Relaxed structures: I4/mmm WSi2(110) on Cmc21 SrBi2Ta2O9(100)

5 cells of WSi2(110) on 3 of SrBi2Ta2O9(100), with [001] along [01-1]; the film is strained by +3.5% and +0.2% in the plane and −0.1% along its normal. The learned potential PET-MAD placed the film on the substrate, for up to three pairs of terminations. DFT then relaxed up to 6 Å on each side of the interface, with the rest of the substrate held and the rest of the film rigid, and the same atoms of each slab alone.

The interface (24 Bi, 108 O, 60 Si, 12 Sr, 24 Ta and 30 W atoms), relaxed in r2SCAN+rVV10:
258
Lattice="5.518 5.5331 0 -11.036 5.5331 0 0 0 51.2" pbc="T T F"
O -6.881 5.213 6.569
O -1.363 5.213 6.569
O 4.155 5.213 6.569
O -9.643 5.875 6.569
O -4.125 5.875 6.569
O 1.393 5.875 6.569
Bi -0.221 0.95 7.679
Bi -8.499 4.596 7.667
Bi -2.981 4.596 7.667
Bi 2.537 4.596 7.667
Bi -5.739 6.483 7.679
Bi -0.221 6.483 7.679
O -5.403 4.758 8.98
O 0.115 4.758 8.98
O -8.164 6.312 8.98
O -2.646 6.312 8.98
O 2.872 6.312 8.98
O -5.403 10.291 8.98
O -1.224 2.709 10.719
O -3.985 2.82 10.725
O 1.533 2.82 10.725
O -6.742 8.242 10.719
O -1.224 8.242 10.719
O -3.985 8.353 10.725
Ta -2.684 1.353 10.781
Ta -5.444 4.178 10.78
Ta 0.074 4.178 10.78
Ta -8.202 6.886 10.781
Ta -2.684 6.886 10.781
Ta -5.444 9.712 10.78
O -6.831 5.49 11.24
O -1.313 5.49 11.24
O 4.205 5.49 11.24
O -9.591 5.575 11.239
O -4.073 5.575 11.239
O 1.445 5.575 11.239
Sr 0.034 1.392 12.857
O -2.627 1.611 12.857
O -5.386 3.922 12.857
O 0.132 3.922 12.857
Sr -8.243 4.141 12.857
Sr -2.725 4.141 12.857
Sr 2.792 4.141 12.857
Sr -5.484 6.925 12.857
Sr 0.034 6.925 12.857
O -8.145 7.144 12.857
O -2.627 7.144 12.857
O -5.386 9.455 12.857
O -6.867 5.449 14.57
O -1.349 5.449 14.57
O 4.169 5.449 14.57
O -9.626 5.617 14.57
O -4.108 5.617 14.57
O 1.41 5.617 14.57
Ta -2.686 1.373 14.959
O -1.154 2.648 14.958
O -3.913 2.885 14.958
O 1.605 2.885 14.958
Ta -5.444 4.16 14.959
Ta 0.074 4.16 14.959
Ta -8.204 6.906 14.959
Ta -2.686 6.906 14.959
O -6.672 8.182 14.958
O -1.154 8.182 14.958
O -3.913 8.418 14.958
Ta -5.445 9.693 14.959
O -5.366 4.501 16.807
O 0.152 4.501 16.807
O -8.125 6.566 16.807
O -2.607 6.566 16.807
O 2.911 6.566 16.807
O -5.366 10.034 16.807
Bi -0.213 1.216 17.801
Bi -8.49 4.317 17.801
Bi -2.972 4.317 17.801
Bi 2.546 4.317 17.801
Bi -5.731 6.749 17.801
Bi -0.213 6.749 17.801
O -1.463 2.712 19.013
O -4.222 2.821 19.013
O 1.296 2.821 19.013
O -6.981 8.245 19.013
O -1.463 8.245 19.013
O -4.222 8.354 19.013
O -6.981 5.479 19.078
O -1.463 5.479 19.078
O 4.055 5.479 19.078
O -9.74 5.588 19.078
O -4.222 5.588 19.078
O 1.296 5.588 19.078
Bi -2.972 1.55 20.29
Bi -5.731 3.983 20.29
Bi -0.213 3.983 20.29
Bi -8.49 7.083 20.29
Bi -2.972 7.083 20.29
Bi -5.731 9.516 20.29
O 0.152 1.734 21.284
O -2.607 3.799 21.284
O 2.911 3.799 21.284
O -5.366 7.267 21.284
O 0.152 7.267 21.284
O -2.607 9.332 21.284
Ta 0.074 1.393 23.133
Ta -8.204 4.14 23.133
Ta -2.685 4.14 23.133
Ta 2.833 4.14 23.133
O -6.672 5.415 23.133
O -1.154 5.415 23.133
O 4.364 5.415 23.133
O -9.431 5.651 23.133
O -3.913 5.651 23.133
O 1.605 5.651 23.133
Ta -5.444 6.926 23.133
Ta 0.073 6.926 23.133
O -1.349 2.682 23.521
O -4.108 2.851 23.521
O 1.41 2.851 23.521
O -6.867 8.215 23.521
O -1.349 8.215 23.521
O -4.108 8.384 23.521
O 0.132 1.156 25.234
Sr -2.725 1.375 25.234
Sr -5.484 4.158 25.234
Sr 0.034 4.158 25.234
O -8.145 4.378 25.234
O -2.627 4.378 25.234
O 2.891 4.378 25.234
O -5.386 6.689 25.234
O 0.132 6.689 25.234
Sr -8.243 6.908 25.234
Sr -2.725 6.908 25.234
Sr -5.484 9.691 25.234
O 1.439 2.8 26.834
O -1.33 2.726 26.882
O -4.064 2.796 26.91
O -6.8 8.298 26.922
O -1.313 8.252 26.879
O -4.078 8.331 27.013
O -6.774 5.487 27.228
Ta 0.092 1.411 27.302
Ta -8.191 4.111 27.34
Ta -2.666 4.147 27.316
Ta 2.813 4.138 27.256
O -1.233 5.495 27.342
O -4.01 5.558 27.321
O 1.498 5.573 27.344
O 4.26 5.517 27.386
O -9.536 5.553 27.357
Ta -5.464 6.89 27.351
Ta 0.075 6.965 27.363
O 0.114 2 29.1
O 2.77 3.657 29.078
O -2.66 3.731 29.18
O -5.574 7.168 29.213
O 0.125 7.449 29.197
O -2.348 9.305 29.177
Bi -5.974 9.39 29.84
Bi -2.446 1.971 30.317
Bi 0.846 3.687 30.308
Bi -6.007 3.651 30.403
Bi -3.55 6.59 30.8
Bi -8.995 5.635 30.87
O -4.473 8.651 31.275
O -0.908 2.872 31.381
O 1.929 2.276 31.451
O 3.837 4.348 31.451
O -3.88 2.875 31.718
O -1.179 7.694 31.864
Si -4.638 8.733 33.017
Si 1.947 2.224 33.185
Si -3.215 3.672 33.188
Si -2.16 8.141 33.284
W 3.865 4.04 33.362
Si 1.224 4.785 33.364
Si -10.756 5.806 33.397
Si -6.437 7.022 33.436
W 0.493 7.278 33.374
W -0.737 2.882 33.471
Si -5.77 4.453 33.514
W -8.24 5.109 33.509
Si -1.399 5.372 33.506
W -3.885 6.163 33.494
Si 2.96 6.576 33.558
W 1.048 1.242 35.632
Si -4.119 2.682 35.577
Si 2.891 3.081 35.626
Si 0.292 3.788 35.632
Si 4.747 4.894 35.637
Si -3.715 9.695 35.633
Si -1.535 1.969 35.678
W -6.67 3.405 35.662
W -2.275 4.529 35.728
Si -4.83 5.284 35.7
W 2.14 5.619 35.693
Si -7.419 6.037 35.668
Si -0.44 6.386 35.667
Si -3.013 7.12 35.662
W -5.578 7.875 35.698
Si 0.135 0.313 37.906
Si 1.958 2.141 37.916
W -0.605 2.868 37.929
Si -3.192 3.613 37.938
W 3.798 3.996 37.919
Si -5.775 4.343 37.916
Si 1.225 4.722 37.938
W -8.342 5.099 37.915
Si -1.362 5.452 37.913
W -3.93 6.208 37.936
Si 3.061 6.558 37.925
Si -6.49 6.958 37.906
W 0.492 7.3 37.917
Si -2.077 8.053 37.931
Si -4.663 8.787 37.93
W 1.04 1.223 40.178
Si -1.524 1.969 40.18
Si -4.116 2.688 40.179
Si 2.89 3.076 40.18
W -6.685 3.436 40.178
Si 0.298 3.794 40.179
W -2.271 4.542 40.178
Si 4.713 4.901 40.179
Si -4.835 5.289 40.18
W 2.144 5.649 40.178
Si -7.427 6.008 40.179
Si -0.421 6.396 40.18
Si -3.013 7.114 40.179
W -5.582 7.862 40.178
Si -3.731 9.716 40.18
Si 0.126 0.304 42.448
Si 1.959 2.142 42.447
W -0.614 2.884 42.379
Si -3.185 3.624 42.448
W 3.801 3.99 42.379
Si -5.766 4.355 42.447
Si 1.229 4.731 42.448
W -8.339 5.097 42.379
Si -1.352 5.462 42.447
W -3.924 6.204 42.379
Si 3.063 6.568 42.447
Si -6.496 6.944 42.448
W 0.49 7.31 42.379
Si -2.081 8.051 42.448
Si -4.662 8.781 42.447
W 1.046 1.222 44.561
W -6.679 3.435 44.561
W -2.264 4.542 44.561
W 2.15 5.648 44.561
W -5.575 7.862 44.561
Si -1.502 1.989 44.706
Si -4.135 2.668 44.7
Si 2.912 3.096 44.706
Si 0.279 3.775 44.7
Si 4.694 4.881 44.7
Si -4.813 5.309 44.706
Si -7.446 5.988 44.7
Si -0.398 6.416 44.706
Si -3.032 7.095 44.7
Si -3.709 9.736 44.706

The strained slab of I4/mmm WSi2(110) alone (60 Si and 30 W atoms), relaxed in r2SCAN+rVV10:
90
Lattice="5.518 5.5331 0 -11.036 5.5331 0 0 0 25.6" pbc="T T F"
Si 0.171 0.355 7.117
Si 1.902 2.159 7.117
Si -3.14 3.675 7.118
Si -5.823 4.372 7.118
Si 1.274 4.782 7.118
Si -1.409 5.479 7.117
Si 3.006 6.586 7.118
Si -6.451 6.995 7.117
Si -2.037 8.101 7.117
Si -4.72 8.799 7.118
W -0.619 2.917 7.261
W 3.795 4.024 7.261
W -8.344 5.13 7.261
W -3.93 6.237 7.261
W 0.484 7.343 7.261
W 1.037 1.257 9.429
Si -1.531 2.003 9.383
Si -4.121 2.725 9.382
Si 2.883 3.109 9.383
W -6.689 3.47 9.429
Si 0.293 3.832 9.382
W -2.274 4.577 9.429
Si 4.708 4.938 9.383
Si -4.842 5.322 9.383
W 2.14 5.684 9.429
Si -7.432 6.045 9.382
Si -0.428 6.429 9.383
Si -3.017 7.151 9.383
W -5.585 7.897 9.429
Si -3.738 9.749 9.383
Si 0.121 0.338 11.66
Si 1.954 2.177 11.659
W -0.618 2.918 11.665
Si -3.19 3.658 11.66
W 3.796 4.024 11.665
Si -5.771 4.39 11.659
Si 1.224 4.765 11.66
W -8.343 5.131 11.665
Si -1.357 5.497 11.659
W -3.929 6.238 11.665
Si 3.057 6.603 11.659
Si -6.501 6.978 11.66
W 0.486 7.344 11.665
Si -2.086 8.085 11.66
Si -4.668 8.816 11.659
W 1.037 1.258 13.921
Si -1.528 2.005 13.922
Si -4.12 2.723 13.921
Si 2.887 3.112 13.922
W -6.689 3.471 13.921
Si 0.295 3.83 13.921
W -2.274 4.578 13.921
Si 4.709 4.936 13.921
Si -4.838 5.325 13.922
W 2.14 5.684 13.921
Si -7.43 6.043 13.921
Si -0.424 6.431 13.922
Si -3.016 7.15 13.921
W -5.585 7.898 13.921
Si -3.735 9.751 13.922
W -0.617 2.919 16.121
W 3.797 4.026 16.121
W -8.342 5.133 16.121
W -3.928 6.239 16.121
W 0.487 7.346 16.121
Si 0.122 0.34 16.19
Si 1.956 2.177 16.189
Si -3.188 3.66 16.19
Si -5.769 4.391 16.189
Si 1.226 4.766 16.19
Si -1.355 5.497 16.189
Si 3.059 6.604 16.189
Si -6.499 6.979 16.19
Si -2.085 8.086 16.19
Si -4.666 8.817 16.189
W 1.043 1.257 18.303
W -6.682 3.47 18.303
W -2.268 4.577 18.303
W 2.147 5.684 18.303
W -5.579 7.897 18.303
Si -1.506 2.025 18.448
Si -4.139 2.704 18.442
Si 2.909 3.131 18.448
Si 0.276 3.81 18.442
Si 4.69 4.917 18.442
Si -4.816 5.345 18.448
Si -7.449 6.024 18.442
Si -0.402 6.451 18.448
Si -3.035 7.13 18.442
Si -3.713 9.771 18.448
